Relaxed structures from a DFT study of an adlayer of iPr-amd on Al/Co-terminated CoAl(110)

They can include metastable forms and reference structures, such as a clean host or a free molecule. Learned potentials proposed many of the starting structures, and made any amorphous part.

A slab (Al56C8Co56H17N2), relaxed in rev-vdW-DF2 with the first 56 atoms held:
139
Lattice="13.9062 0 0 -4.6354 11.472 0 0 0 27.5" pbc="T T F"
Al 0 0 6
Al 6.953 0 6
Co 4.635 0.819 6
Co 11.589 0.819 6
Al 2.318 1.639 6
Al 9.271 1.639 6
Co 0 2.458 6
Co 6.953 2.458 6
Al 4.635 3.278 6
Al 11.589 3.278 6
Co 2.318 4.097 6
Co 9.271 4.097 6
Al 0 4.917 6
Al 6.953 4.917 6
Co -2.318 5.736 6
Co 4.635 5.736 6
Al 2.318 6.555 6
Al 9.271 6.555 6
Co 0 7.375 6
Co 6.953 7.375 6
Al -2.318 8.194 6
Al 4.635 8.194 6
Co 2.318 9.014 6
Co 9.271 9.014 6
Al 0 9.833 6
Al 6.953 9.833 6
Co -2.318 10.653 6
Co 4.635 10.653 6
Al 3.477 0 8.007
Al 10.43 0 8.007
Co 1.159 0.819 8.007
Co 8.112 0.819 8.007
Al 5.794 1.639 8.007
Al 12.747 1.639 8.007
Co 3.477 2.458 8.007
Co 10.43 2.458 8.007
Al 1.159 3.278 8.007
Al 8.112 3.278 8.007
Co -1.159 4.097 8.007
Co 5.794 4.097 8.007
Al 3.477 4.917 8.007
Al 10.43 4.917 8.007
Co 1.159 5.736 8.007
Co 8.112 5.736 8.007
Al -1.159 6.555 8.007
Al 5.794 6.555 8.007
Co 3.477 7.375 8.007
Co 10.43 7.375 8.007
Al 1.159 8.194 8.007
Al 8.112 8.194 8.007
Co -1.159 9.014 8.007
Co 5.794 9.014 8.007
Al -3.477 9.833 8.007
Al 3.477 9.833 8.007
Co 1.159 10.653 8.007
Co 8.112 10.653 8.007
Al 6.953 0 10.017
Co 4.633 0.822 9.994
Co 11.604 0.802 10.018
Al 2.322 1.645 10.025
Al 9.276 1.631 10.01
Co -0.002 2.449 10.032
Co 6.956 2.453 9.993
Al 4.646 3.279 10.006
Al 11.586 3.272 10.016
Co 2.334 4.109 9.97
Co 9.267 4.089 9.99
Al -0.001 4.927 10
Al 6.952 4.908 10.011
Co 4.638 5.737 9.985
Co 11.588 5.73 9.986
Al 9.267 6.544 9.994
Al 2.322 6.566 10.006
Co 0.004 7.38 9.988
Co 6.94 7.365 9.973
Al -2.315 8.188 10.013
Al 4.628 8.194 10.008
Co 2.315 9.02 9.995
Co 9.279 9.025 10.01
Al -0.004 9.838 10.01
Al 6.948 9.829 10.013
Co 4.635 10.649 9.997
Al 0.007 0.017 10.062
Co -2.348 10.67 10.054
Co 8.12 0.819 11.938
Co 10.423 2.443 11.934
Co 3.513 2.486 11.931
Co -1.159 4.115 11.924
Co 5.799 4.091 11.936
Co 8.111 5.713 11.93
Co 1.169 5.764 11.922
Co 10.416 7.325 11.913
Co 3.472 7.383 11.936
Co -1.149 9.019 11.93
Co 5.775 8.99 11.926
Co 1.153 10.651 11.94
Al 1.186 3.347 11.991
Al 8.086 8.139 12.007
Co 8.111 10.682 11.972
Al 3.486 0.007 12.102
Co 1.161 0.88 12.107
Al 5.808 1.632 12.133
Al 8.112 3.268 12.139
Al 3.493 4.942 12.109
Al 10.422 4.895 12.117
Al 5.789 6.539 12.126
Al -1.158 6.568 12.113
Al 1.16 8.203 12.141
Al 3.47 9.839 12.136
Al 5.795 11.463 12.126
Al -3.47 9.729 12.19
Al 12.715 1.661 12.276
N 9.243 10.388 13.607
N 0.098 1.353 13.809
C 0.736 0.108 13.92
H 7.869 8.98 14.24
H -1.095 3.874 14.268
H 1.344 4.122 14.493
H 2.397 2.702 14.686
C 8.588 9.652 14.749
H -2.289 10.454 14.801
H 2.557 0.738 14.934
H 10.171 8.162 14.891
C 0.24 2.3 14.985
H 7.072 11.19 15.013
C -2.818 11.402 14.971
H 11.974 2.548 15.124
C -1.016 3.156 15.111
C 1.486 3.188 15.063
C 9.517 8.743 15.56
C 7.75 10.576 15.627
H 0.259 1.627 15.856
H -0.966 3.748 16.038
H -3.236 11.371 15.993
H 1.659 3.476 16.112
H 8.9 8.029 16.128
H 8.377 11.247 16.235
H 10.14 9.289 16.28
H 7.14 9.977 16.319

A slab (Al56C8Co56H17N2), relaxed in rev-vdW-DF2 with the first 56 atoms held:
139
Lattice="13.9062 0 0 -4.6354 11.472 0 0 0 27.5" pbc="T T F"
Al 0 0 6
Al 6.953 0 6
Co 4.635 0.819 6
Co 11.589 0.819 6
Al 2.318 1.639 6
Al 9.271 1.639 6
Co 0 2.458 6
Co 6.953 2.458 6
Al 4.635 3.278 6
Al 11.589 3.278 6
Co 2.318 4.097 6
Co 9.271 4.097 6
Al 0 4.917 6
Al 6.953 4.917 6
Co -2.318 5.736 6
Co 4.635 5.736 6
Al 2.318 6.555 6
Al 9.271 6.555 6
Co 0 7.375 6
Co 6.953 7.375 6
Al -2.318 8.194 6
Al 4.635 8.194 6
Co 2.318 9.014 6
Co 9.271 9.014 6
Al 0 9.833 6
Al 6.953 9.833 6
Co -2.318 10.653 6
Co 4.635 10.653 6
Al 3.477 0 8.007
Al 10.43 0 8.007
Co 1.159 0.819 8.007
Co 8.112 0.819 8.007
Al 5.794 1.639 8.007
Al 12.747 1.639 8.007
Co 3.477 2.458 8.007
Co 10.43 2.458 8.007
Al 1.159 3.278 8.007
Al 8.112 3.278 8.007
Co -1.159 4.097 8.007
Co 5.794 4.097 8.007
Al 3.477 4.917 8.007
Al 10.43 4.917 8.007
Co 1.159 5.736 8.007
Co 8.112 5.736 8.007
Al -1.159 6.555 8.007
Al 5.794 6.555 8.007
Co 3.477 7.375 8.007
Co 10.43 7.375 8.007
Al 1.159 8.194 8.007
Al 8.112 8.194 8.007
Co -1.159 9.014 8.007
Co 5.794 9.014 8.007
Al -3.477 9.833 8.007
Al 3.477 9.833 8.007
Co 1.159 10.653 8.007
Co 8.112 10.653 8.007
Al -0.001 0 10.017
Co 4.649 0.8 10.017
Co 11.586 0.823 9.995
Al 2.323 1.633 10.012
Al 9.275 1.643 10.025
Co 6.951 2.448 10.026
Co 0.003 2.453 9.994
Al 4.631 3.272 10.016
Al 11.599 3.279 10.007
Co 2.316 4.09 9.994
Co 9.291 4.111 9.965
Al -0.001 4.908 10.012
Al 6.953 4.929 9.995
Co -2.316 5.737 9.988
Co 4.635 5.731 9.987
Al 2.316 6.544 9.996
Al 9.275 6.566 10.007
Co -0.013 7.364 9.973
Co 6.957 7.38 9.99
Al -2.325 8.194 10.008
Al 4.639 8.188 10.014
Co 2.326 9.025 10.011
Co 9.268 9.02 9.995
Al -0.005 9.827 10.013
Al 6.949 9.838 10.01
Co -2.319 10.649 9.997
Al 6.957 0.013 10.063
Co 4.605 10.671 10.054
Co 1.165 0.819 11.938
Co 3.47 2.449 11.94
Co 10.464 2.487 11.933
Co -1.156 4.091 11.938
Co 5.799 4.119 11.915
Co 1.162 5.712 11.931
Co 8.118 5.761 11.922
Co 3.465 7.33 11.913
Co 10.426 7.383 11.936
Co -1.179 8.989 11.926
Co 5.805 9.019 11.932
Co 8.104 10.651 11.94
Al 8.15 3.346 11.971
Al 1.135 8.137 12.007
Co 1.156 10.669 11.981
Al 10.435 0.007 12.107
Co 8.106 0.875 12.098
Al 12.759 1.632 12.134
Al 1.159 3.269 12.14
Al 3.479 4.896 12.136
Al 10.441 4.941 12.119
Al -1.162 6.538 12.125
Al 5.795 6.565 12.121
Al 8.113 8.202 12.142
Al -3.485 9.838 12.135
Al -1.162 11.462 12.125
Al 5.745 1.652 12.237
Al 3.488 9.742 12.194
N 2.297 10.4 13.623
N 7.035 1.363 13.761
C 7.663 0.138 13.959
H 6.752 3.377 14.046
H 1.062 8.851 14.196
H 9.284 2.908 14.503
C 7.122 2.541 14.692
C 1.704 9.574 14.739
H 9.5 0.767 14.925
H 3.419 8.231 14.874
H 4.603 10.489 14.894
H 0.066 10.972 15.035
C 4.103 11.459 15.015
C 8.474 2.991 15.247
H 5.102 2.118 15.397
H 8.392 4.055 15.519
C 2.693 8.723 15.541
C 0.769 10.374 15.635
C 6.086 2.39 15.804
H 8.316 0.028 16.035
H 8.765 2.434 16.148
H 2.129 7.933 16.06
H 5.989 3.35 16.334
H 3.239 9.295 16.303
H 0.185 9.687 16.267
H 1.325 11.046 16.303
H 6.392 1.63 16.539

A slab (Al56C8Co56H17N2), relaxed in rev-vdW-DF2 with the first 56 atoms held:
139
Lattice="13.9062 0 0 -4.6354 11.472 0 0 0 27.5" pbc="T T F"
Al 0 0 6
Al 6.953 0 6
Co 4.635 0.819 6
Co 11.589 0.819 6
Al 2.318 1.639 6
Al 9.271 1.639 6
Co 0 2.458 6
Co 6.953 2.458 6
Al 4.635 3.278 6
Al 11.589 3.278 6
Co 2.318 4.097 6
Co 9.271 4.097 6
Al 0 4.917 6
Al 6.953 4.917 6
Co -2.318 5.736 6
Co 4.635 5.736 6
Al 2.318 6.555 6
Al 9.271 6.555 6
Co 0 7.375 6
Co 6.953 7.375 6
Al -2.318 8.194 6
Al 4.635 8.194 6
Co 2.318 9.014 6
Co 9.271 9.014 6
Al 0 9.833 6
Al 6.953 9.833 6
Co -2.318 10.653 6
Co 4.635 10.653 6
Al 3.477 0 8.007
Al 10.43 0 8.007
Co 1.159 0.819 8.007
Co 8.112 0.819 8.007
Al 5.794 1.639 8.007
Al 12.747 1.639 8.007
Co 3.477 2.458 8.007
Co 10.43 2.458 8.007
Al 1.159 3.278 8.007
Al 8.112 3.278 8.007
Co -1.159 4.097 8.007
Co 5.794 4.097 8.007
Al 3.477 4.917 8.007
Al 10.43 4.917 8.007
Co 1.159 5.736 8.007
Co 8.112 5.736 8.007
Al -1.159 6.555 8.007
Al 5.794 6.555 8.007
Co 3.477 7.375 8.007
Co 10.43 7.375 8.007
Al 1.159 8.194 8.007
Al 8.112 8.194 8.007
Co -1.159 9.014 8.007
Co 5.794 9.014 8.007
Al -3.477 9.833 8.007
Al 3.477 9.833 8.007
Co 1.159 10.653 8.007
Co 8.112 10.653 8.007
Al 13.905 0 10.017
Co 4.649 0.8 10.017
Co 11.585 0.823 9.996
Al 2.322 1.632 10.012
Al 9.275 1.644 10.025
Co 6.951 2.449 10.026
Co 0.003 2.453 9.994
Al 4.631 3.272 10.016
Al 11.599 3.279 10.007
Co 2.315 4.09 9.994
Co 9.291 4.111 9.965
Al -0.001 4.908 10.012
Al 6.953 4.929 9.995
Co -2.316 5.737 9.988
Co 4.635 5.731 9.987
Al 2.316 6.544 9.996
Al 9.275 6.566 10.007
Co -0.013 7.364 9.973
Co 6.957 7.38 9.99
Al -2.325 8.194 10.008
Al 4.639 8.189 10.014
Co 2.326 9.025 10.011
Co 9.268 9.02 9.995
Al -0.005 9.827 10.013
Al 6.949 9.838 10.01
Co -2.319 10.649 9.997
Al 6.957 0.013 10.063
Co 4.605 10.671 10.054
Co 1.165 0.819 11.938
Co 3.468 2.449 11.939
Co 10.464 2.488 11.933
Co -1.156 4.091 11.938
Co 5.8 4.119 11.915
Co 1.162 5.712 11.931
Co 8.118 5.761 11.922
Co 3.466 7.33 11.912
Co 10.426 7.383 11.936
Co -1.179 8.989 11.926
Co 5.806 9.02 11.932
Co 8.103 10.651 11.94
Al 8.151 3.347 11.972
Al 1.135 8.137 12.008
Co 1.156 10.665 11.982
Al 10.435 0.008 12.108
Co 8.104 0.879 12.098
Al 12.759 1.632 12.134
Al 1.158 3.269 12.141
Al 3.479 4.896 12.136
Al 10.441 4.942 12.12
Al -1.162 6.538 12.125
Al 5.795 6.566 12.121
Al 8.113 8.202 12.142
Al -3.485 9.839 12.134
Al -1.163 11.461 12.125
Al 5.742 1.65 12.229
Al 3.491 9.743 12.193
N 2.304 10.401 13.624
N 7.024 1.364 13.756
C 7.66 0.144 13.96
H 6.717 3.375 14.036
H 1.095 8.831 14.196
H 9.248 2.938 14.517
C 7.09 2.543 14.687
C 1.724 9.565 14.74
H 9.486 0.798 14.927
H 3.463 8.252 14.876
H 4.613 10.516 14.898
C 8.735 0.007 15.018
H 0.061 10.932 15.034
C 8.431 3.01 15.255
H 5.067 2.095 15.37
H 8.334 4.072 15.528
C 2.727 8.73 15.542
C 0.774 10.348 15.634
C 6.044 2.38 15.789
H 8.311 0.044 16.037
H 2.176 7.928 16.058
H 8.722 2.454 16.156
H 5.928 3.339 16.316
H 3.26 9.31 16.307
H 0.204 9.651 16.267
H 1.318 11.031 16.302
H 6.351 1.625 16.527

A slab (Al56C8Co56H17N2), relaxed in rev-vdW-DF2 with the first 56 atoms held:
139
Lattice="13.9062 0 0 -4.6354 11.472 0 0 0 27.5" pbc="T T F"
Al 0 0 6
Al 6.953 0 6
Co 4.635 0.819 6
Co 11.589 0.819 6
Al 2.318 1.639 6
Al 9.271 1.639 6
Co 0 2.458 6
Co 6.953 2.458 6
Al 4.635 3.278 6
Al 11.589 3.278 6
Co 2.318 4.097 6
Co 9.271 4.097 6
Al 0 4.917 6
Al 6.953 4.917 6
Co -2.318 5.736 6
Co 4.635 5.736 6
Al 2.318 6.555 6
Al 9.271 6.555 6
Co 0 7.375 6
Co 6.953 7.375 6
Al -2.318 8.194 6
Al 4.635 8.194 6
Co 2.318 9.014 6
Co 9.271 9.014 6
Al 0 9.833 6
Al 6.953 9.833 6
Co -2.318 10.653 6
Co 4.635 10.653 6
Al 3.477 0 8.007
Al 10.43 0 8.007
Co 1.159 0.819 8.007
Co 8.112 0.819 8.007
Al 5.794 1.639 8.007
Al 12.747 1.639 8.007
Co 3.477 2.458 8.007
Co 10.43 2.458 8.007
Al 1.159 3.278 8.007
Al 8.112 3.278 8.007
Co -1.159 4.097 8.007
Co 5.794 4.097 8.007
Al 3.477 4.917 8.007
Al 10.43 4.917 8.007
Co 1.159 5.736 8.007
Co 8.112 5.736 8.007
Al -1.159 6.555 8.007
Al 5.794 6.555 8.007
Co 3.477 7.375 8.007
Co 10.43 7.375 8.007
Al 1.159 8.194 8.007
Al 8.112 8.194 8.007
Co -1.159 9.014 8.007
Co 5.794 9.014 8.007
Al -3.477 9.833 8.007
Al 3.477 9.833 8.007
Co 1.159 10.653 8.007
Co 8.112 10.653 8.007
Al 6.955 0 10.016
Co 4.635 0.824 9.997
Al 2.321 1.646 10.012
Al 9.278 1.635 10.013
Co -0.01 2.447 10.014
Co 6.956 2.452 9.995
Al 4.643 3.278 10.013
Al 11.585 3.281 10.013
Co 2.332 4.108 9.973
Co 9.268 4.092 9.99
Al 0.002 4.927 9.995
Al 6.95 4.906 10.007
Co -2.317 5.739 9.985
Co 4.635 5.734 9.987
Al 9.271 6.544 9.996
Al 2.321 6.565 10.008
Co 0.002 7.382 9.992
Co 6.934 7.361 9.966
Al -2.314 8.198 10.014
Al 4.624 8.192 10.007
Co 2.315 9.019 9.994
Co 9.272 9.026 10.025
Al -0.004 9.838 10.012
Al 6.947 9.828 10.019
Co 4.637 10.649 9.994
Co -2.334 10.672 10.018
Co 11.621 0.802 10.054
Al 9.27 11.464 10.068
Co 8.12 0.819 11.941
Co 3.49 2.475 11.934
Co 10.432 2.453 11.936
Co -1.154 4.132 11.91
Co 5.805 4.091 11.938
Co 8.105 5.71 11.923
Co 1.165 5.76 11.923
Co 3.472 7.379 11.938
Co 10.429 7.35 11.914
Co -1.153 9.018 11.938
Co 5.761 8.985 11.929
Co 1.156 10.653 11.937
Co 1.162 0.827 12.001
Al 1.18 3.331 12.001
Al 8.079 8.123 11.976
Al 5.804 1.635 12.132
Al 8.118 3.267 12.141
Al 3.486 4.931 12.121
Al 10.428 4.907 12.123
Al 5.784 6.533 12.12
Al -1.157 6.57 12.128
Al 1.159 8.203 12.141
Al 3.466 9.837 12.134
Co 8.115 10.6 12.079
Al -1.154 11.47 12.109
Al 5.788 11.468 12.098
Al 12.75 1.724 12.243
Al -3.428 9.817 12.228
N 0.041 1.042 13.684
N 9.172 10.076 13.732
C 8.538 11.301 13.922
H 9.547 8.09 14.127
H 2.662 2.022 14.434
H 0.771 3.782 14.503
H 6.985 8.498 14.522
C 9.13 8.943 14.716
H 6.632 10.721 14.796
H 11.642 0.981 14.901
H 2.357 0.367 15.021
C 0.581 1.639 14.969
H -0.866 3.282 14.981
C 7.438 11.443 14.966
C 2.081 1.423 15.158
C 0.206 3.105 15.165
C 7.788 8.47 15.279
H -2.766 9.43 15.396
H 7.897 7.421 15.595
H 0.087 1.081 15.778
C 10.142 9.246 15.821
H 7.806 11.3 15.996
H 7.464 9.054 16.15
H 2.376 1.732 16.174
H 0.441 3.407 16.198
H -4.064 10.128 16.409
H 10.21 8.388 16.505

A slab (Al56C8Co56H17N2), relaxed in rev-vdW-DF2 with the first 56 atoms held:
139
Lattice="13.9062 0 0 -4.6354 11.472 0 0 0 27.5" pbc="T T F"
Al 0 0 6
Al 6.953 0 6
Co 4.635 0.819 6
Co 11.589 0.819 6
Al 2.318 1.639 6
Al 9.271 1.639 6
Co 0 2.458 6
Co 6.953 2.458 6
Al 4.635 3.278 6
Al 11.589 3.278 6
Co 2.318 4.097 6
Co 9.271 4.097 6
Al 0 4.917 6
Al 6.953 4.917 6
Co -2.318 5.736 6
Co 4.635 5.736 6
Al 2.318 6.555 6
Al 9.271 6.555 6
Co 0 7.375 6
Co 6.953 7.375 6
Al -2.318 8.194 6
Al 4.635 8.194 6
Co 2.318 9.014 6
Co 9.271 9.014 6
Al 0 9.833 6
Al 6.953 9.833 6
Co -2.318 10.653 6
Co 4.635 10.653 6
Al 3.477 0 8.007
Al 10.43 0 8.007
Co 1.159 0.819 8.007
Co 8.112 0.819 8.007
Al 5.794 1.639 8.007
Al 12.747 1.639 8.007
Co 3.477 2.458 8.007
Co 10.43 2.458 8.007
Al 1.159 3.278 8.007
Al 8.112 3.278 8.007
Co -1.159 4.097 8.007
Co 5.794 4.097 8.007
Al 3.477 4.917 8.007
Al 10.43 4.917 8.007
Co 1.159 5.736 8.007
Co 8.112 5.736 8.007
Al -1.159 6.555 8.007
Al 5.794 6.555 8.007
Co 3.477 7.375 8.007
Co 10.43 7.375 8.007
Al 1.159 8.194 8.007
Al 8.112 8.194 8.007
Co -1.159 9.014 8.007
Co 5.794 9.014 8.007
Al -3.477 9.833 8.007
Al 3.477 9.833 8.007
Co 1.159 10.653 8.007
Co 8.112 10.653 8.007
Al 6.955 0 10.016
Co 4.635 0.824 9.997
Al 2.321 1.646 10.012
Al 9.278 1.635 10.013
Co -0.01 2.447 10.014
Co 6.956 2.452 9.995
Al 4.643 3.278 10.014
Al 11.585 3.281 10.013
Co 2.332 4.108 9.973
Co 9.268 4.092 9.99
Al 0.002 4.927 9.995
Al 6.95 4.906 10.007
Co -2.317 5.739 9.986
Co 4.635 5.735 9.987
Al 9.271 6.544 9.996
Al 2.321 6.565 10.008
Co 0.003 7.382 9.992
Co 6.934 7.361 9.966
Al -2.314 8.198 10.014
Al 4.625 8.192 10.007
Co 2.315 9.019 9.994
Co 9.272 9.025 10.026
Al -0.004 9.839 10.011
Al 6.947 9.827 10.02
Co 4.637 10.649 9.994
Co -2.334 10.672 10.018
Co 11.622 0.801 10.054
Al 9.27 11.464 10.067
Co 8.12 0.819 11.941
Co 3.49 2.475 11.934
Co 10.431 2.452 11.936
Co -1.154 4.132 11.91
Co 5.805 4.091 11.938
Co 8.105 5.71 11.924
Co 1.165 5.76 11.923
Co 10.429 7.35 11.914
Co 3.472 7.379 11.938
Co -1.152 9.018 11.938
Co 5.761 8.985 11.929
Co 1.156 10.653 11.937
Co 1.162 0.829 12
Al 1.18 3.333 12
Al 8.078 8.123 11.979
Al 5.804 1.635 12.132
Al 8.118 3.267 12.141
Al 3.486 4.932 12.121
Al 10.428 4.907 12.123
Al 5.784 6.533 12.121
Al -1.157 6.571 12.128
Al 1.159 8.203 12.141
Al 3.466 9.837 12.134
Co 8.116 10.598 12.079
Al -1.153 11.471 12.109
Al 5.788 11.467 12.098
Al 12.75 1.723 12.242
Al -3.426 9.819 12.222
N 0.04 1.043 13.683
N 9.18 10.077 13.728
C 8.542 11.299 13.921
H 9.578 8.096 14.127
H 2.637 2.101 14.416
H 0.676 3.796 14.509
H 7.018 8.474 14.543
C 9.158 8.947 14.717
H 6.645 10.702 14.801
H 11.635 0.967 14.898
H 2.392 0.436 15
C 0.573 1.647 14.968
H -0.932 3.235 15.012
C 7.443 11.434 14.966
C 2.082 1.482 15.142
C 0.147 3.098 15.178
C 7.826 8.463 15.293
H -2.737 9.463 15.373
H 7.952 7.418 15.619
H 0.108 1.063 15.777
C -3.728 9.267 15.81
H 7.815 11.3 15.996
H 2.374 1.799 16.156
H 0.388 3.404 16.209
H 7.502 9.051 16.161
H -4.034 10.146 16.398
H 10.264 8.411 16.496

A slab (Al56C16Co56H34N4), relaxed in rev-vdW-DF2 with the first 56 atoms held:
166
Lattice="13.9062 0 0 -4.6354 11.472 0 0 0 27.5" pbc="T T F"
Al 0 0 6
Al 6.953 0 6
Co 4.635 0.819 6
Co 11.589 0.819 6
Al 2.318 1.639 6
Al 9.271 1.639 6
Co 0 2.458 6
Co 6.953 2.458 6
Al 4.635 3.278 6
Al 11.589 3.278 6
Co 2.318 4.097 6
Co 9.271 4.097 6
Al 0 4.917 6
Al 6.953 4.917 6
Co -2.318 5.736 6
Co 4.635 5.736 6
Al 2.318 6.555 6
Al 9.271 6.555 6
Co 0 7.375 6
Co 6.953 7.375 6
Al -2.318 8.194 6
Al 4.635 8.194 6
Co 2.318 9.014 6
Co 9.271 9.014 6
Al 0 9.833 6
Al 6.953 9.833 6
Co -2.318 10.653 6
Co 4.635 10.653 6
Al 3.477 0 8.007
Al 10.43 0 8.007
Co 1.159 0.819 8.007
Co 8.112 0.819 8.007
Al 5.794 1.639 8.007
Al 12.747 1.639 8.007
Co 3.477 2.458 8.007
Co 10.43 2.458 8.007
Al 1.159 3.278 8.007
Al 8.112 3.278 8.007
Co -1.159 4.097 8.007
Co 5.794 4.097 8.007
Al 3.477 4.917 8.007
Al 10.43 4.917 8.007
Co 1.159 5.736 8.007
Co 8.112 5.736 8.007
Al -1.159 6.555 8.007
Al 5.794 6.555 8.007
Co 3.477 7.375 8.007
Co 10.43 7.375 8.007
Al 1.159 8.194 8.007
Al 8.112 8.194 8.007
Co -1.159 9.014 8.007
Co 5.794 9.014 8.007
Al -3.477 9.833 8.007
Al 3.477 9.833 8.007
Co 1.159 10.653 8.007
Co 8.112 10.653 8.007
Co 4.637 0.803 10.031
Co 11.59 0.803 10.031
Al 2.324 1.635 10.004
Al 9.277 1.635 10.005
Co 0.012 2.462 9.967
Co 6.965 2.462 9.968
Al 4.633 3.281 9.993
Al 11.586 3.281 9.993
Co 2.319 4.094 9.977
Co 9.272 4.094 9.977
Al -0.001 4.916 9.986
Al 6.952 4.916 9.986
Co 4.626 5.732 9.967
Co 11.579 5.732 9.967
Al 2.314 6.549 10.005
Al 9.267 6.549 10.005
Co 0.006 7.392 10.009
Co 6.959 7.393 10.009
Al -2.325 8.195 10.011
Al 4.629 8.196 10.01
Co -2.305 10.638 10.019
Co 4.649 10.638 10.019
Al -4.628 11.47 10.023
Al 2.325 11.47 10.023
Co 2.288 9.03 10.057
Co 9.241 9.03 10.057
Al 0.005 9.85 10.066
Al 6.958 9.85 10.066
Co 1.189 0.835 11.929
Co 8.143 0.835 11.93
Co 3.481 2.469 11.913
Co 10.434 2.469 11.914
Co -1.152 4.099 11.915
Co 5.801 4.099 11.915
Co 1.142 5.696 11.907
Co 8.095 5.696 11.907
Co 3.467 7.355 11.919
Co 10.419 7.355 11.919
Al 5.817 1.698 11.996
Al 12.77 1.698 11.995
Al -1.185 6.51 12.007
Al 5.769 6.51 12.007
Co -1.162 9.044 11.984
Co 5.79 9.046 11.984
Al 1.169 3.283 12.097
Al 8.122 3.283 12.098
Al 3.471 4.909 12.112
Al 10.424 4.909 12.112
Al -3.464 9.833 12.101
Al 3.489 9.833 12.101
Co 1.163 10.71 12.117
Co 8.117 10.709 12.117
Al 1.16 8.093 12.185
Al 8.112 8.093 12.186
Al 3.459 0.026 12.29
Al 10.413 0.027 12.291
N -0.017 8.739 13.617
N 6.933 8.74 13.617
N 0.106 11.177 13.829
N 7.063 11.178 13.828
C 0.749 9.931 13.923
C 7.702 9.93 13.923
H -1.391 7.34 14.266
H 5.548 7.352 14.266
H 3.476 2.176 14.38
H 10.455 2.189 14.374
H -0.995 2.483 14.53
H 5.933 2.487 14.528
H 0.08 1.076 14.673
H 7.02 1.09 14.684
C -0.652 7.998 14.764
C 6.291 8.005 14.764
H 2.383 8.816 14.768
H 9.33 8.806 14.769
H 0.906 6.479 14.853
H 7.838 6.474 14.855
H 2.564 10.576 14.928
H 9.521 10.566 14.929
C 4.884 0.631 15.02
C 11.849 0.633 15.018
C 8.793 9.746 14.963
C 1.841 9.752 14.962
C 13.079 1.544 15.083
C 6.106 1.553 15.087
H -2.1 9.585 15.068
H 4.856 9.603 15.066
H 2.714 0.8 15.224
H 9.68 0.823 15.222
C 3.606 1.445 15.201
C 10.578 1.459 15.197
C 0.284 7.071 15.544
C 7.22 7.072 15.546
C -1.457 8.926 15.67
C 5.493 8.939 15.669
H 0.312 11.415 15.878
H 7.27 11.418 15.877
H 1.438 9.695 15.99
H 8.389 9.692 15.99
H -0.632 1.815 16.134
H 6.292 1.831 16.138
H 3.66 2.008 16.147
H 10.638 2.025 16.141
H -0.326 6.366 16.131
H 6.605 6.372 16.134
H 0.941 7.605 16.244
H 7.882 7.601 16.245
H -2.096 8.331 16.341
H 4.847 8.35 16.339
H -0.807 9.552 16.301
H 6.146 9.56 16.302
